Relaxed structures: F-43m CdS(111)B on R-3m RbLaS2(0001)

4 cells of CdS(111)B on 4 of RbLaS2(0001), with [1-10] along [1-210]; the film is strained by +3.6% and +3.6% in the plane and −3.4% along its normal. The learned potential PET-MAD placed the film on the substrate, for up to three pairs of terminations. DFT then relaxed up to 6 Å on each side of the interface, with the rest of the substrate held and the rest of the film rigid, and the same atoms of each slab alone.

The interface (28 Cd, 12 La, 12 Rb and 52 S atoms), relaxed in r2SCAN+rVV10:
104
Lattice="-8.5906 0 0 4.2953 -7.4397 0 0 0 57.6" pbc="T T F"
Rb -2.185 -3.741 6.663
Rb -4.333 -0.021 6.663
S -0.038 -4.979 8.615
S -2.186 -1.259 8.615
S -4.275 -4.946 8.677
S -6.423 -1.226 8.677
La 2.159 -6.192 10.121
La 0.011 -2.472 10.121
La -2.172 -6.21 10.206
La -4.32 -2.49 10.206
S 0.022 -7.424 11.696
S -2.126 -3.704 11.696
S 2.119 -3.734 11.689
S -0.028 -0.014 11.689
Rb -4.295 -4.96 13.93
Rb 0 -4.96 13.93
Rb -6.443 -1.24 13.93
Rb -2.148 -1.24 13.93
S -2.148 -6.2 16.207
S 2.148 -6.2 16.207
S -4.295 -2.48 16.207
S 0 -2.48 16.207
La -2.148 -3.72 17.734
La 2.148 -3.72 17.734
La -4.295 0 17.734
La 0 0 17.734
S -4.295 -4.96 19.261
S 0 -4.96 19.261
S -6.443 -1.24 19.261
S -2.148 -1.24 19.261
Rb -2.148 -6.2 21.537
Rb 2.148 -6.2 21.537
Rb -4.295 -2.48 21.537
Rb 0 -2.48 21.537
S -2.148 -3.721 23.759
S 2.128 -3.733 23.796
S -0.018 -0.014 23.795
S 0.016 -7.433 23.852
La -4.282 -4.954 25.259
La -0.045 -4.925 25.325
La -2.139 -1.297 25.326
La -6.469 -1.257 25.389
S -0.023 -2.494 26.749
S -2.212 -6.155 26.812
S -4.287 -2.56 26.811
S 2.15 -6.197 26.964
Cd -5.313 -5.551 28.957
Rb -2.01 -3.647 28.996
Rb -4.537 -0.144 29.008
S -4.474 -5.074 31.14
S -6.646 -1.367 31.115
S -0.15 -5.073 31.198
S -2.313 -1.327 31.2
Cd -2.214 -6.425 31.98
Cd -0.139 -2.566 32.003
Cd -4.516 -2.433 31.983
Cd 1.883 -6.36 32.055
S -2.337 -6.315 34.508
S -4.474 -2.614 34.509
S -0.178 -2.601 34.546
S 1.977 -6.316 34.566
Cd -2.327 -3.841 35.248
Cd 1.968 -3.841 35.248
Cd -4.475 -0.121 35.248
Cd -0.179 -0.121 35.248
S -2.327 -3.841 37.798
S 1.968 -3.841 37.798
S -4.475 -0.121 37.798
S -0.179 -0.121 37.798
Cd -4.475 -5.08 38.518
Cd -0.18 -5.08 38.518
Cd -6.622 -1.361 38.518
Cd -2.327 -1.361 38.518
S -4.475 -5.081 41.067
S -0.179 -5.081 41.067
S -6.622 -1.361 41.067
S -2.327 -1.361 41.067
Cd -2.327 -6.32 41.787
Cd 1.968 -6.32 41.787
Cd -4.475 -2.601 41.787
Cd -0.18 -2.601 41.787
S -2.327 -6.321 44.336
S 1.968 -6.321 44.336
S -4.475 -2.601 44.336
S -0.18 -2.601 44.336
Cd -2.327 -3.841 45.056
Cd 1.968 -3.841 45.056
Cd -4.475 -0.121 45.056
Cd -0.179 -0.121 45.056
S -2.32 -3.831 47.59
S 1.976 -3.836 47.607
S -4.462 -0.118 47.59
S -0.175 -0.117 47.59
Cd -2.317 -1.355 48.276
Cd -4.442 -5.089 48.359
Cd -0.197 -5.089 48.361
Cd -6.613 -1.328 48.356
S -4.37 -5.124 50.891
S -0.259 -5.122 50.895
Cd -4.585 -2.66 50.948
S -2.307 -1.351 50.861
S -6.608 -1.237 50.89
Cd 1.98 -6.159 50.953
Cd -0.029 -2.667 50.959

The strained slab of F-43m CdS(111)B alone (28 Cd and 28 S atoms), relaxed in r2SCAN+rVV10:
56
Lattice="-8.5906 0 0 4.2953 -7.4397 0 0 0 33.6" pbc="T T F"
Cd 1.959 -3.841 6.484
S -2.332 -1.362 7.195
S -4.584 -5.023 7.359
S -0.085 -5.024 7.364
S -6.628 -1.479 7.364
Cd -2.34 -6.319 7.919
Cd 1.957 -6.531 8.215
Cd -4.301 -2.494 8.215
Cd -0.368 -2.496 8.217
S -2.327 -6.325 10.503
S 1.968 -6.328 10.726
S -4.472 -2.604 10.726
S -0.183 -2.604 10.727
Cd -2.328 -3.844 11.382
Cd 1.967 -3.844 11.382
Cd -4.476 -0.125 11.382
Cd -0.181 -0.125 11.382
S -2.328 -3.845 13.932
S 1.967 -3.845 13.932
S -4.476 -0.125 13.932
S -0.181 -0.125 13.932
Cd -4.476 -5.084 14.652
Cd -0.181 -5.084 14.652
Cd -6.623 -1.365 14.652
Cd -2.328 -1.365 14.652
S -4.476 -5.084 17.201
S -0.181 -5.084 17.201
S -6.623 -1.365 17.201
S -2.328 -1.365 17.201
Cd -2.328 -6.324 17.921
Cd 1.967 -6.324 17.921
Cd -4.476 -2.605 17.921
Cd -0.181 -2.605 17.921
S -2.328 -6.324 20.471
S 1.967 -6.324 20.471
S -4.476 -2.605 20.471
S -0.181 -2.605 20.471
Cd -2.328 -3.844 21.19
Cd 1.967 -3.844 21.19
Cd -4.476 -0.125 21.19
Cd -0.181 -0.125 21.19
S -2.321 -3.835 23.724
S 1.975 -3.839 23.741
S -4.463 -0.121 23.724
S -0.176 -0.121 23.724
Cd -2.318 -1.359 24.41
Cd -4.444 -5.093 24.493
Cd -0.198 -5.093 24.495
Cd -6.614 -1.332 24.491
S -4.371 -5.128 27.025
S -0.26 -5.126 27.029
S -2.308 -1.355 26.995
S -6.609 -1.241 27.024
Cd 1.979 -6.163 27.087
Cd -4.587 -2.664 27.082
Cd -0.03 -2.671 27.093

The interface (28 Cd, 12 La, 12 Rb and 52 S atoms), relaxed in r2SCAN+rVV10:
104
Lattice="-8.5906 0 0 4.2953 -7.4397 0 0 0 60.48" pbc="T T F"
Rb -2.185 -3.741 6.814
Rb -4.333 -0.021 6.814
S -0.038 -4.979 8.766
S -4.275 -4.946 8.828
S -2.186 -1.259 8.766
S -6.423 -1.226 8.828
La 2.159 -6.192 10.273
La 0.011 -2.472 10.273
La -2.172 -6.21 10.357
La -4.32 -2.49 10.357
S 0.022 -7.424 11.847
S -2.126 -3.704 11.847
S 2.119 -3.734 11.84
S -0.028 -0.014 11.84
Rb -4.295 -4.96 14.081
Rb 0 -4.96 14.081
Rb -6.443 -1.24 14.081
Rb -2.148 -1.24 14.081
S -2.148 -6.2 16.358
S 2.148 -6.2 16.358
S -4.295 -2.48 16.358
S 0 -2.48 16.358
La -2.148 -3.72 17.885
La 2.148 -3.72 17.885
La -4.295 0 17.885
La 0 0 17.885
S -4.295 -4.96 19.412
S 0 -4.96 19.412
S -6.443 -1.24 19.412
S -2.148 -1.24 19.412
Rb -2.148 -6.2 21.688
Rb 2.148 -6.2 21.688
Rb -4.295 -2.48 21.688
Rb 0 -2.48 21.688
S -4.265 -7.417 23.946
S -6.414 -3.694 23.946
S -2.172 -3.727 23.921
S -4.321 -0.008 23.922
La 0.014 -4.945 25.425
La -2.134 -1.224 25.426
La -4.31 -4.961 25.527
La -6.455 -1.24 25.531
S 2.115 -6.212 26.927
S -0.028 -2.49 26.918
S -2.112 -6.161 26.996
S -4.252 -2.454 26.997
Rb 0.025 -7.409 29.027
Rb -2.064 -3.656 29.016
S -0.052 -4.904 31.601
S -2.162 -1.256 31.605
S -6.473 -1.214 31.565
Cd 0.016 -2.43 32.432
Cd 1.702 -6.416 32.522
Cd -1.759 -6.434 32.593
Cd -4.344 -1.965 32.591
S -2.181 -6.147 35.042
S 2.15 -6.147 34.985
S -4.312 -2.456 35.044
S -0.012 -2.435 34.994
Cd -0.006 -7.389 35.792
Cd 4.27 -7.429 35.758
Cd -2.128 -3.654 35.757
Cd 2.099 -3.667 35.758
S -4.31 -7.393 38.298
S -0.015 -7.393 38.298
S -6.458 -3.673 38.298
S -2.162 -3.673 38.298
Cd -4.31 -4.913 39.018
Cd -0.015 -4.913 39.018
Cd -6.458 -1.193 39.018
Cd -2.162 -1.193 39.018
S -4.31 -4.913 41.567
S -0.015 -4.913 41.567
S -6.458 -1.194 41.567
S -2.162 -1.194 41.567
Cd -2.162 -6.153 42.287
Cd 2.133 -6.153 42.287
Cd -4.31 -2.433 42.287
Cd -0.015 -2.433 42.287
S -2.162 -6.153 44.836
S 2.133 -6.153 44.836
S -4.31 -2.433 44.836
S -0.015 -2.433 44.836
Cd -4.31 -7.393 45.556
Cd -0.015 -7.393 45.556
Cd -6.458 -3.673 45.556
Cd -2.162 -3.673 45.556
S -4.31 -7.393 48.106
S -0.015 -7.393 48.106
S -6.458 -3.673 48.106
S -2.162 -3.673 48.106
Cd -4.307 -4.911 48.721
Cd -0.017 -4.913 48.716
Cd -2.163 -1.196 48.715
Cd -6.459 -1.194 49.149
S 0.042 -4.932 51.247
S -2.153 -1.128 51.242
S -4.348 -4.923 51.254
Cd 2.146 -6.145 51.355
S -6.447 -1.186 51.765
Cd -2.154 -5.839 52.263
Cd -4.066 -2.552 52.253
Cd -0.254 -2.565 52.253
S -2.159 -3.649 53.699

The strained slab of F-43m CdS(111)B alone (28 Cd and 28 S atoms), relaxed in r2SCAN+rVV10:
56
Lattice="-8.5906 0 0 4.2953 -7.4397 0 0 0 35.84" pbc="T T F"
S -0.012 -4.84 6.88
S -6.5 -1.203 6.88
S -2.112 -1.202 6.88
Cd -0.013 -2.412 7.749
Cd -1.694 -6.403 7.784
Cd 1.67 -6.402 7.783
Cd -4.307 -1.879 7.786
S -2.168 -6.128 10.264
S 2.158 -6.128 10.261
S -4.3 -2.436 10.263
S -0.005 -2.417 10.311
Cd -4.302 -7.397 10.998
Cd -0.006 -7.376 11.03
Cd -6.468 -3.647 10.998
Cd -2.135 -3.646 10.998
S -4.289 -7.382 13.545
S 0.006 -7.382 13.545
S -6.437 -3.662 13.545
S -2.141 -3.662 13.545
Cd -4.289 -4.902 14.265
Cd 0.006 -4.902 14.265
Cd -6.437 -1.182 14.265
Cd -2.141 -1.182 14.265
S -4.289 -4.902 16.814
S 0.006 -4.902 16.814
S -6.437 -1.183 16.814
S -2.141 -1.183 16.814
Cd -2.141 -6.142 17.534
Cd 2.154 -6.142 17.534
Cd -4.289 -2.422 17.534
Cd 0.006 -2.422 17.534
S -2.141 -6.142 20.084
S 2.154 -6.142 20.084
S -4.289 -2.422 20.084
S 0.006 -2.422 20.084
Cd -4.289 -7.382 20.804
Cd 0.006 -7.382 20.804
Cd -6.437 -3.662 20.804
Cd -2.141 -3.662 20.804
S -4.289 -7.382 23.353
S 0.006 -7.382 23.353
S -6.437 -3.662 23.353
S -2.141 -3.662 23.353
Cd -4.286 -4.9 23.969
Cd 0.004 -4.902 23.963
Cd -2.141 -1.185 23.962
Cd -6.438 -1.183 24.397
S -4.327 -4.912 26.501
S 0.064 -4.921 26.494
S -2.132 -1.117 26.489
Cd 2.167 -6.134 26.603
S -6.426 -1.175 27.012
Cd -2.133 -5.828 27.51
Cd -0.233 -2.554 27.5
Cd -4.045 -2.541 27.5
S -2.138 -3.638 28.946
